Relaxed point defects in Ga3AlO6 (P-1)

Each is one defect in a periodic cell, named by the atoms that it adds and removes. Nearby atoms may have rearranged, and its site needn't be the most stable one. Unless it was free, the lattice is the bulk crystal's, which may come from another functional.

Al in place of one O atom (Al11Ga30O59, charge +4, atomic moments summing to 0.6 μB), loosely relaxed in r2SCAN:
100
Lattice="4.5004 7.4543 5.6025 7.4972 -4.6652 5.5853 9.0047 -1.3901 -5.5928" pbc="T T T"
O 7.513 -1.065 -4.328
O 8.944 -2.479 -2.248
O 12.037 -2.456 -2.082
Ga 11.991 0.654 -1.672
Ga 5.891 0.68 -1.641
Ga 8.912 0.737 -1.648
O 10.438 -0.272 -1.428
O 7.42 -0.302 -1.314
O 13.485 -0.35 -1.276
O 4.239 -0.164 -1.321
Al 7.49 -2.128 -1.074
Al 13.508 -2.173 -0.978
Ga 10.437 -2.14 -1.036
Ga 12.004 3.865 -1.048
O 13.513 -4.038 -0.393
O 5.909 2.026 -0.306
O 9.023 2.044 -0.322
O 11.998 1.994 -0.344
Al 3.156 0.081 0.163
O 14.923 -2.096 0.332
O 5.936 -1.977 0.313
O 8.922 -2.012 0.3
O 12.014 -1.998 0.341
O 10.486 4.014 0.324
O 13.636 4.025 0.307
Ga 12.014 -3.912 0.944
Al 14.96 -3.907 0.988
Al 10.492 2.206 0.984
Ga 13.458 2.161 1.018
O 1.598 0.296 1.103
Ga 7.509 2.214 1.053
Al 4.536 2.272 1.101
O 4.439 0.404 1.336
O 16.469 0.13 1.365
O 7.486 0.324 1.443
O 10.487 0.374 1.35
O 13.539 0.299 1.468
Ga 8.996 -0.675 1.6
Ga 5.924 -0.629 1.631
Ga 11.98 -0.649 1.618
Ga 10.531 5.345 1.62
Ga 13.561 5.438 1.578
Ga 14.959 -0.873 1.708
O 10.4 -3.576 1.945
O 16.391 -3.503 2.144
O 11.956 2.588 2.118
O 15.195 2.568 2.132
O 13.504 -3.545 2.159
O 3.043 2.61 2.175
O 5.963 2.582 2.2
O 9.064 2.602 2.152
O 9.192 -1.264 3.418
O 11.792 -1.279 3.423
O 5.902 -1.132 3.398
O 4.589 4.974 3.426
O 7.38 4.991 3.431
O 10.53 4.96 3.417
Ga 10.511 -2.812 3.496
O 15.032 -1.218 3.485
O 17.952 -1.209 3.452
Ga 7.646 -4.016 3.909
Ga 5.99 1.953 3.911
Ga 8.999 2.111 3.887
Ga 12.007 2.184 3.889
Ga 15.004 1.974 3.964
Ga 18.024 2.033 3.973
O 13.443 1.047 4.129
O 7.546 1.026 4.211
O 16.524 0.997 4.212
O 10.52 1.15 4.24
Ga 8.987 5.309 4.448
Ga 7.463 -0.86 4.519
Ga 13.509 -0.816 4.592
Al 16.506 -0.824 4.601
Al 5.976 5.026 4.58
Al 10.5 -0.545 4.711
O 7.453 -2.655 5.225
O 8.882 3.408 5.248
O 14.926 3.389 5.153
O 12.004 3.499 5.191
O 10.537 -2.755 5.324
O 6.091 3.319 5.251
O 7.391 5.685 5.831
O 9.065 -0.626 5.897
O 11.922 -0.601 5.942
O 15.015 -0.585 5.933
Al 7.498 3.167 6.465
Al 13.429 3.584 6.488
Ga 10.499 3.636 6.598
Ga 8.944 -2.446 6.705
O 13.457 1.768 6.843
O 10.432 1.744 6.967
O 16.508 1.682 6.955
Ga 11.983 0.778 7.239
Ga 14.953 0.77 7.227
Ga 9.015 0.607 7.295
O 12.04 3.947 7.723
O 8.768 3.99 7.723
Ga 7.447 5.426 7.674
O 10.555 2.477 9.73
